Relaxed crystal structures

Sc3FeSi3 (C2/m), relaxed in r2SCAN:
{"group": "C2/m", "cell": {"a": 9.893, "b": 3.977, "c": 12.861, "beta": 110.77}, "sites": [["Sc", "4i", 0.0252, 0, 0.3779], ["Sc", "4i", 0.1002, 0, 0.9204], ["Sc", "4i", 0.2457, 0, 0.2265], ["Fe", "4i", 0.2562, 0, 0.5879], ["Si", "4i", 0.365, 0, 0.4549], ["Si", "4i", 0.382, 0, 0.9251], ["Si", "4i", 0.4536, 0, 0.7618]]}
